Relaxed structures from a DFT study of Ir(acac)3 adsorbed on Ir(111) precovered with 11.2 Al per nm²

They can include metastable forms and reference structures, such as a clean host or a free molecule. Learned potentials proposed many of the starting structures, and made any amorphous part.

A slab (Al18C15H21Ir151O6), relaxed in rev-vdW-DF2 with the first 100 atoms held:
211
Lattice="13.643 0 0 -6.8215 11.8152 0 0 0 35" pbc="T T F"
Ir 1.364 0.788 6
Ir 4.093 0.788 6
Ir 6.821 0.788 6
Ir 9.55 0.788 6
Ir 12.279 0.788 6
Ir 0 3.151 6
Ir 2.729 3.151 6
Ir 5.457 3.151 6
Ir 8.186 3.151 6
Ir 10.914 3.151 6
Ir -1.364 5.514 6
Ir 1.364 5.514 6
Ir 4.093 5.514 6
Ir 6.822 5.514 6
Ir 9.55 5.514 6
Ir -2.729 7.877 6
Ir 0 7.877 6
Ir 2.729 7.877 6
Ir 5.457 7.877 6
Ir 8.186 7.877 6
Ir -4.093 10.24 6
Ir -1.364 10.24 6
Ir 1.364 10.24 6
Ir 4.093 10.24 6
Ir 6.822 10.24 6
Ir 0 0 8.228
Ir 2.729 0 8.228
Ir 5.457 0 8.228
Ir 8.186 0 8.228
Ir 10.914 0 8.228
Ir -1.364 2.363 8.228
Ir 1.364 2.363 8.228
Ir 4.093 2.363 8.228
Ir 6.822 2.363 8.228
Ir 9.55 2.363 8.228
Ir -2.729 4.726 8.228
Ir 0 4.726 8.228
Ir 2.729 4.726 8.228
Ir 5.457 4.726 8.228
Ir 8.186 4.726 8.228
Ir -4.093 7.089 8.228
Ir -1.364 7.089 8.228
Ir 1.364 7.089 8.228
Ir 4.093 7.089 8.228
Ir 6.821 7.089 8.228
Ir -5.457 9.452 8.228
Ir -2.729 9.452 8.228
Ir 0 9.452 8.228
Ir 2.729 9.452 8.228
Ir 5.457 9.452 8.228
Ir 0 1.575 10.456
Ir 2.729 1.575 10.456
Ir 5.457 1.575 10.456
Ir 8.186 1.575 10.456
Ir 10.914 1.575 10.456
Ir -1.364 3.938 10.456
Ir 1.364 3.938 10.456
Ir 4.093 3.938 10.456
Ir 6.822 3.938 10.456
Ir 9.55 3.938 10.456
Ir -2.729 6.301 10.456
Ir 0 6.301 10.456
Ir 2.729 6.301 10.456
Ir 5.457 6.301 10.456
Ir 8.186 6.301 10.456
Ir -4.093 8.665 10.456
Ir -1.364 8.665 10.456
Ir 1.364 8.665 10.456
Ir 4.093 8.665 10.456
Ir 6.821 8.665 10.456
Ir -5.457 11.027 10.456
Ir -2.729 11.027 10.456
Ir 0 11.027 10.456
Ir 2.729 11.027 10.456
Ir 5.457 11.027 10.456
Ir 1.364 0.788 12.684
Ir 4.093 0.788 12.684
Ir 6.821 0.788 12.684
Ir 9.55 0.788 12.684
Ir 12.279 0.788 12.684
Ir 0 3.151 12.684
Ir 2.729 3.151 12.684
Ir 5.457 3.151 12.684
Ir 8.186 3.151 12.684
Ir 10.914 3.151 12.684
Ir -1.364 5.514 12.684
Ir 1.364 5.514 12.684
Ir 4.093 5.514 12.684
Ir 6.822 5.514 12.684
Ir 9.55 5.514 12.684
Ir -2.729 7.877 12.684
Ir 0 7.877 12.684
Ir 2.729 7.877 12.684
Ir 5.457 7.877 12.684
Ir 8.186 7.877 12.684
Ir -4.093 10.24 12.684
Ir -1.364 10.24 12.684
Ir 1.364 10.24 12.684
Ir 4.093 10.24 12.684
Ir 6.822 10.24 12.684
Ir 0.012 0.003 14.888
Ir 2.728 0.001 14.9
Ir 5.459 0 14.908
Ir 1.367 2.359 14.895
Ir 4.098 2.363 14.91
Ir 6.817 2.367 14.887
Ir 9.555 2.354 14.903
Ir 12.278 2.357 14.88
Ir 0.003 4.725 14.874
Ir 2.731 4.725 14.909
Ir 5.46 4.719 14.888
Ir 8.191 4.726 14.876
Ir 10.917 4.718 14.913
Ir -4.095 7.093 14.913
Ir -1.359 7.09 14.885
Ir 1.374 7.094 14.899
Ir 4.091 7.086 14.897
Ir 6.817 7.094 14.903
Ir 2.727 9.448 14.902
Ir 5.451 9.448 14.915
Ir -2.726 9.451 14.879
Ir 0.011 9.455 14.9
Ir 8.184 9.452 14.88
Ir 1.362 11.81 14.895
Ir 4.088 11.808 14.914
Ir -0.032 1.58 17.137
Ir 8.194 1.567 17.113
Ir -1.354 3.929 17.144
Ir 1.339 3.942 17.12
Ir 9.544 3.947 17.142
Ir 6.848 3.957 17.127
Ir -0.012 6.288 17.092
Ir 5.453 6.315 17.118
Ir 8.189 6.292 17.138
Ir -4.096 8.679 17.149
Ir -1.38 8.663 17.101
Ir -5.471 11 17.143
Ir -2.738 11.006 17.124
Ir 5.457 11.029 17.125
Ir 2.721 1.577 17.159
Ir 5.472 1.573 17.19
Ir 10.91 1.588 17.156
Ir 4.099 3.958 17.196
Ir -2.714 6.31 17.19
Ir 2.725 6.317 17.168
Ir 1.371 8.671 17.184
Ir 4.089 8.667 17.183
Ir 6.832 8.656 17.161
Ir 0.009 11.02 17.161
Ir 2.728 11.024 17.181
Al -4.124 11.682 19.145
Al 6.728 11.763 19.143
Al 9.44 0.802 19.193
Al 1.205 2.415 19.156
Al 4.098 2.368 19.215
Al 7.034 2.438 19.155
Al 10.959 3.129 19.178
Al 2.644 4.748 19.191
Al 5.653 4.882 19.172
Al -1.182 5.482 19.173
Al 9.471 5.469 19.178
Al 1.274 7.055 19.163
Al 5.43 7.785 19.194
Al 8.19 7.907 19.184
Al -2.661 8.036 19.172
Al -0.05 9.408 19.174
Al 4.171 10.286 19.186
Al -1.379 11.732 19.195
H 3.415 7.854 21.429
H 8.388 3.805 21.629
H -4.126 9.572 21.571
H 2.803 6.551 22.464
C 3.093 7.614 22.458
H -5.059 10.773 22.483
C -4.279 10.002 22.577
C 8.428 3.499 22.685
H 2.221 8.231 22.706
H 8.136 2.444 22.767
H -3.34 10.465 22.901
H 9.477 3.605 23.008
O 7.699 5.655 23.245
O 5.268 7.094 23.159
O 7.736 8.45 23.233
C 4.243 7.834 23.402
C 7.557 4.404 23.512
C -4.741 8.917 23.511
Ir 6.854 7.068 24.403
C 4.123 8.79 24.422
H 3.188 9.349 24.445
H 6.686 2.759 24.527
C 6.711 3.847 24.485
C -3.899 8.501 24.555
H -2.93 8.995 24.612
C 5.909 4.521 25.419
C 5.058 9.109 25.419
C -4.157 7.529 25.535
O 5.838 5.795 25.581
O 6.195 8.538 25.604
O 8.398 6.86 25.672
H 3.975 3.953 26.138
H 5.198 2.658 26.276
H 3.756 10.623 26.268
H 5.5 11.016 26.286
C 5.032 3.738 26.359
H -2.809 6.141 26.448
C 4.761 10.208 26.404
H -2.214 7.827 26.455
C -3.103 7.196 26.557
H 5.219 4.061 27.393
H 4.864 9.822 27.428
H -3.521 7.312 27.567

A slab (Al18C15H21Ir151O6), relaxed in rev-vdW-DF2 with the first 100 atoms held:
211
Lattice="13.643 0 0 -6.8215 11.8152 0 0 0 35" pbc="T T F"
Ir 1.364 0.788 6
Ir 4.093 0.788 6
Ir 6.821 0.788 6
Ir 9.55 0.788 6
Ir 12.279 0.788 6
Ir 0 3.151 6
Ir 2.729 3.151 6
Ir 5.457 3.151 6
Ir 8.186 3.151 6
Ir 10.914 3.151 6
Ir -1.364 5.514 6
Ir 1.364 5.514 6
Ir 4.093 5.514 6
Ir 6.822 5.514 6
Ir 9.55 5.514 6
Ir -2.729 7.877 6
Ir 0 7.877 6
Ir 2.729 7.877 6
Ir 5.457 7.877 6
Ir 8.186 7.877 6
Ir -4.093 10.24 6
Ir -1.364 10.24 6
Ir 1.364 10.24 6
Ir 4.093 10.24 6
Ir 6.822 10.24 6
Ir 0 0 8.228
Ir 2.729 0 8.228
Ir 5.457 0 8.228
Ir 8.186 0 8.228
Ir 10.914 0 8.228
Ir -1.364 2.363 8.228
Ir 1.364 2.363 8.228
Ir 4.093 2.363 8.228
Ir 6.822 2.363 8.228
Ir 9.55 2.363 8.228
Ir -2.729 4.726 8.228
Ir 0 4.726 8.228
Ir 2.729 4.726 8.228
Ir 5.457 4.726 8.228
Ir 8.186 4.726 8.228
Ir -4.093 7.089 8.228
Ir -1.364 7.089 8.228
Ir 1.364 7.089 8.228
Ir 4.093 7.089 8.228
Ir 6.821 7.089 8.228
Ir -5.457 9.452 8.228
Ir -2.729 9.452 8.228
Ir 0 9.452 8.228
Ir 2.729 9.452 8.228
Ir 5.457 9.452 8.228
Ir 0 1.575 10.456
Ir 2.729 1.575 10.456
Ir 5.457 1.575 10.456
Ir 8.186 1.575 10.456
Ir 10.914 1.575 10.456
Ir -1.364 3.938 10.456
Ir 1.364 3.938 10.456
Ir 4.093 3.938 10.456
Ir 6.822 3.938 10.456
Ir 9.55 3.938 10.456
Ir -2.729 6.301 10.456
Ir 0 6.301 10.456
Ir 2.729 6.301 10.456
Ir 5.457 6.301 10.456
Ir 8.186 6.301 10.456
Ir -4.093 8.665 10.456
Ir -1.364 8.665 10.456
Ir 1.364 8.665 10.456
Ir 4.093 8.665 10.456
Ir 6.821 8.665 10.456
Ir -5.457 11.027 10.456
Ir -2.729 11.027 10.456
Ir 0 11.027 10.456
Ir 2.729 11.027 10.456
Ir 5.457 11.027 10.456
Ir 1.364 0.788 12.684
Ir 4.093 0.788 12.684
Ir 6.821 0.788 12.684
Ir 9.55 0.788 12.684
Ir 12.279 0.788 12.684
Ir 0 3.151 12.684
Ir 2.729 3.151 12.684
Ir 5.457 3.151 12.684
Ir 8.186 3.151 12.684
Ir 10.914 3.151 12.684
Ir -1.364 5.514 12.684
Ir 1.364 5.514 12.684
Ir 4.093 5.514 12.684
Ir 6.822 5.514 12.684
Ir 9.55 5.514 12.684
Ir -2.729 7.877 12.684
Ir 0 7.877 12.684
Ir 2.729 7.877 12.684
Ir 5.457 7.877 12.684
Ir 8.186 7.877 12.684
Ir -4.093 10.24 12.684
Ir -1.364 10.24 12.684
Ir 1.364 10.24 12.684
Ir 4.093 10.24 12.684
Ir 6.822 10.24 12.684
Ir 0.013 0.004 14.887
Ir 2.729 0.001 14.9
Ir 5.459 0 14.909
Ir 1.367 2.36 14.895
Ir 4.098 2.364 14.909
Ir 6.817 2.367 14.887
Ir 9.555 2.355 14.903
Ir 12.279 2.357 14.88
Ir -2.725 4.718 14.913
Ir 0.003 4.726 14.875
Ir 2.732 4.726 14.909
Ir 5.461 4.719 14.888
Ir 8.191 4.726 14.877
Ir -4.094 7.093 14.913
Ir -1.358 7.091 14.885
Ir 1.374 7.095 14.899
Ir 4.091 7.087 14.896
Ir 6.818 7.095 14.902
Ir 2.727 9.448 14.903
Ir 5.452 9.449 14.915
Ir -5.458 9.452 14.88
Ir -2.725 9.451 14.879
Ir 0.011 9.455 14.9
Ir 1.362 11.811 14.894
Ir 4.088 11.808 14.914
Ir -0.032 1.581 17.137
Ir 8.195 1.568 17.114
Ir -1.354 3.93 17.145
Ir 1.34 3.944 17.121
Ir 9.544 3.948 17.141
Ir 6.849 3.958 17.129
Ir -0.011 6.289 17.093
Ir 5.454 6.316 17.116
Ir 8.19 6.294 17.139
Ir -1.38 8.664 17.101
Ir -5.471 11.001 17.142
Ir -2.737 11.007 17.125
Ir 5.458 11.031 17.122
Ir 2.721 1.581 17.155
Ir 5.472 1.575 17.189
Ir 10.91 1.589 17.157
Ir 4.099 3.959 17.197
Ir -2.713 6.31 17.188
Ir 2.726 6.319 17.168
Ir -4.096 8.68 17.15
Ir 1.371 8.672 17.184
Ir 4.09 8.668 17.186
Ir 6.834 8.657 17.16
Ir 0.01 11.021 17.16
Ir 2.729 11.026 17.181
Al -4.123 11.696 19.136
Al 6.729 11.763 19.144
Al 9.439 0.804 19.196
Al 1.205 2.418 19.156
Al 4.099 2.369 19.215
Al 7.037 2.44 19.157
Al 10.954 3.131 19.18
Al 2.647 4.752 19.194
Al 5.654 4.885 19.172
Al -1.181 5.481 19.174
Al 9.472 5.472 19.177
Al 1.276 7.059 19.166
Al 5.437 7.786 19.191
Al 8.194 7.912 19.188
Al -2.659 8.031 19.17
Al -0.05 9.41 19.174
Al 4.176 10.293 19.184
Al -1.376 11.736 19.193
H 3.477 7.592 21.449
H -3.813 9.736 21.461
H 8.294 4.014 21.635
H 2.648 9.021 22.155
C 3.199 8.098 22.384
H -4.666 11.005 22.362
C -3.944 10.18 22.465
C 8.255 3.711 22.693
H 7.845 2.696 22.764
H -2.976 10.578 22.796
H 2.521 7.424 22.933
O 5.388 7.525 23.023
H 9.295 3.7 23.06
O 7.97 8.726 23.086
O 7.712 5.937 23.188
C 4.424 8.356 23.219
C -4.492 9.135 23.396
C 7.455 4.711 23.482
C 4.407 9.416 24.139
H 3.532 10.065 24.101
Ir 6.963 7.452 24.28
H 6.422 3.178 24.521
C 6.547 4.258 24.453
C -3.707 8.695 24.473
H -2.712 9.133 24.548
C 5.361 9.719 25.123
C 5.796 5.026 25.357
O 6.416 9.036 25.392
O 5.834 6.306 25.484
C -4.049 7.764 25.466
O 8.46 7.173 25.591
H 4.212 11.418 25.834
H 5.98 11.664 25.761
C 5.185 10.938 25.99
H 3.814 4.666 26.076
H 4.901 3.257 26.239
C 4.843 4.349 26.305
H -2.773 6.321 26.395
C -3.041 7.381 26.516
H -2.13 7.987 26.453
H 5.293 10.659 27.047
H 5.058 4.668 27.334
H -3.488 7.491 27.514

A slab (Al18C15H21Ir151O6), relaxed in rev-vdW-DF2 with the first 100 atoms held:
211
Lattice="13.643 0 0 -6.8215 11.8152 0 0 0 35" pbc="T T F"
Ir 1.364 0.788 6
Ir 4.093 0.788 6
Ir 6.821 0.788 6
Ir 9.55 0.788 6
Ir 12.279 0.788 6
Ir 0 3.151 6
Ir 2.729 3.151 6
Ir 5.457 3.151 6
Ir 8.186 3.151 6
Ir 10.914 3.151 6
Ir -1.364 5.514 6
Ir 1.364 5.514 6
Ir 4.093 5.514 6
Ir 6.822 5.514 6
Ir 9.55 5.514 6
Ir -2.729 7.877 6
Ir 0 7.877 6
Ir 2.729 7.877 6
Ir 5.457 7.877 6
Ir 8.186 7.877 6
Ir -4.093 10.24 6
Ir -1.364 10.24 6
Ir 1.364 10.24 6
Ir 4.093 10.24 6
Ir 6.822 10.24 6
Ir 0 0 8.228
Ir 2.729 0 8.228
Ir 5.457 0 8.228
Ir 8.186 0 8.228
Ir 10.914 0 8.228
Ir -1.364 2.363 8.228
Ir 1.364 2.363 8.228
Ir 4.093 2.363 8.228
Ir 6.822 2.363 8.228
Ir 9.55 2.363 8.228
Ir -2.729 4.726 8.228
Ir 0 4.726 8.228
Ir 2.729 4.726 8.228
Ir 5.457 4.726 8.228
Ir 8.186 4.726 8.228
Ir -4.093 7.089 8.228
Ir -1.364 7.089 8.228
Ir 1.364 7.089 8.228
Ir 4.093 7.089 8.228
Ir 6.821 7.089 8.228
Ir -5.457 9.452 8.228
Ir -2.729 9.452 8.228
Ir 0 9.452 8.228
Ir 2.729 9.452 8.228
Ir 5.457 9.452 8.228
Ir 0 1.575 10.456
Ir 2.729 1.575 10.456
Ir 5.457 1.575 10.456
Ir 8.186 1.575 10.456
Ir 10.914 1.575 10.456
Ir -1.364 3.938 10.456
Ir 1.364 3.938 10.456
Ir 4.093 3.938 10.456
Ir 6.822 3.938 10.456
Ir 9.55 3.938 10.456
Ir -2.729 6.301 10.456
Ir 0 6.301 10.456
Ir 2.729 6.301 10.456
Ir 5.457 6.301 10.456
Ir 8.186 6.301 10.456
Ir -4.093 8.665 10.456
Ir -1.364 8.665 10.456
Ir 1.364 8.665 10.456
Ir 4.093 8.665 10.456
Ir 6.821 8.665 10.456
Ir -5.457 11.027 10.456
Ir -2.729 11.027 10.456
Ir 0 11.027 10.456
Ir 2.729 11.027 10.456
Ir 5.457 11.027 10.456
Ir 1.364 0.788 12.684
Ir 4.093 0.788 12.684
Ir 6.821 0.788 12.684
Ir 9.55 0.788 12.684
Ir 12.279 0.788 12.684
Ir 0 3.151 12.684
Ir 2.729 3.151 12.684
Ir 5.457 3.151 12.684
Ir 8.186 3.151 12.684
Ir 10.914 3.151 12.684
Ir -1.364 5.514 12.684
Ir 1.364 5.514 12.684
Ir 4.093 5.514 12.684
Ir 6.822 5.514 12.684
Ir 9.55 5.514 12.684
Ir -2.729 7.877 12.684
Ir 0 7.877 12.684
Ir 2.729 7.877 12.684
Ir 5.457 7.877 12.684
Ir 8.186 7.877 12.684
Ir -4.093 10.24 12.684
Ir -1.364 10.24 12.684
Ir 1.364 10.24 12.684
Ir 4.093 10.24 12.684
Ir 6.822 10.24 12.684
Ir 0.013 0.004 14.886
Ir 2.729 0.001 14.9
Ir 5.459 0 14.908
Ir 1.367 2.36 14.895
Ir 4.098 2.364 14.909
Ir 6.817 2.368 14.887
Ir 9.555 2.354 14.903
Ir 12.278 2.358 14.88
Ir 0.003 4.725 14.875
Ir 2.731 4.726 14.909
Ir 5.46 4.719 14.888
Ir 8.19 4.726 14.877
Ir 10.917 4.719 14.913
Ir -4.095 7.093 14.913
Ir -1.359 7.09 14.884
Ir 1.374 7.095 14.899
Ir 4.091 7.087 14.897
Ir 6.818 7.095 14.902
Ir 2.727 9.448 14.905
Ir 5.451 9.448 14.915
Ir -2.726 9.451 14.878
Ir 0.011 9.455 14.9
Ir 8.184 9.452 14.88
Ir 1.362 11.81 14.894
Ir 4.087 11.809 14.914
Ir -0.032 1.581 17.136
Ir 8.195 1.568 17.112
Ir -1.355 3.93 17.146
Ir 1.339 3.944 17.121
Ir 9.543 3.947 17.14
Ir 6.848 3.959 17.13
Ir -0.013 6.288 17.09
Ir 5.453 6.318 17.114
Ir 8.188 6.294 17.139
Ir -4.097 8.68 17.149
Ir -1.382 8.664 17.099
Ir -5.472 11.001 17.143
Ir -2.737 11.007 17.124
Ir 5.459 11.032 17.118
Ir 2.721 1.58 17.156
Ir 5.472 1.575 17.19
Ir 10.909 1.589 17.159
Ir 4.097 3.959 17.195
Ir -2.715 6.311 17.192
Ir 2.725 6.319 17.168
Ir 1.37 8.671 17.187
Ir 4.089 8.668 17.191
Ir 6.832 8.656 17.161
Ir 0.01 11.022 17.161
Ir 2.728 11.025 17.182
Al -4.123 11.691 19.137
Al 6.727 11.767 19.143
Al 9.435 0.804 19.197
Al 1.207 2.416 19.156
Al 4.1 2.37 19.215
Al 7.041 2.441 19.157
Al 10.95 3.132 19.182
Al 2.646 4.752 19.196
Al 5.642 4.885 19.168
Al -1.185 5.484 19.173
Al 9.465 5.466 19.178
Al 1.266 7.05 19.161
Al 5.431 7.78 19.198
Al 8.191 7.912 19.188
Al -2.663 8.039 19.172
Al -0.059 9.406 19.171
Al 4.187 10.304 19.179
Al -1.377 11.736 19.195
H 3.116 8.146 21.276
H -3.974 9.764 21.588
H 7.905 4.381 21.751
H 2.226 9.494 22.062
C 2.794 8.57 22.238
H -4.88 11.122 22.285
C -4.199 10.294 22.531
H 7.106 3.056 22.66
H 2.119 7.835 22.709
C 7.643 4.01 22.752
H -3.26 10.694 22.931
O 4.941 7.942 22.954
C 3.987 8.79 23.127
O 7.577 9.012 23.133
O 7.187 6.259 23.23
H 8.589 3.828 23.29
C 6.842 5.047 23.49
C -4.871 9.342 23.48
H 3.092 10.5 24.003
C 3.953 9.836 24.063
Ir 6.449 7.804 24.286
H 5.649 3.569 24.432
C 5.845 4.64 24.391
C -4.169 8.888 24.608
H -3.155 9.268 24.722
C 4.878 10.11 25.083
C 5.089 5.439 25.262
O 5.2 6.711 25.421
O 5.911 9.405 25.378
C -4.616 8.006 25.604
O 7.861 7.47 25.675
H 10.553 0 25.778
H 12.325 0.223 25.766
H 3.043 5.181 25.83
C 4.691 11.32 25.959
H 4.039 3.716 26.062
C 4.034 4.809 26.133
H -3.544 6.527 26.719
C -3.696 7.616 26.73
H -2.723 8.115 26.659
H 4.763 11.026 27.016
H 4.188 5.111 27.178
H -4.166 7.868 27.691
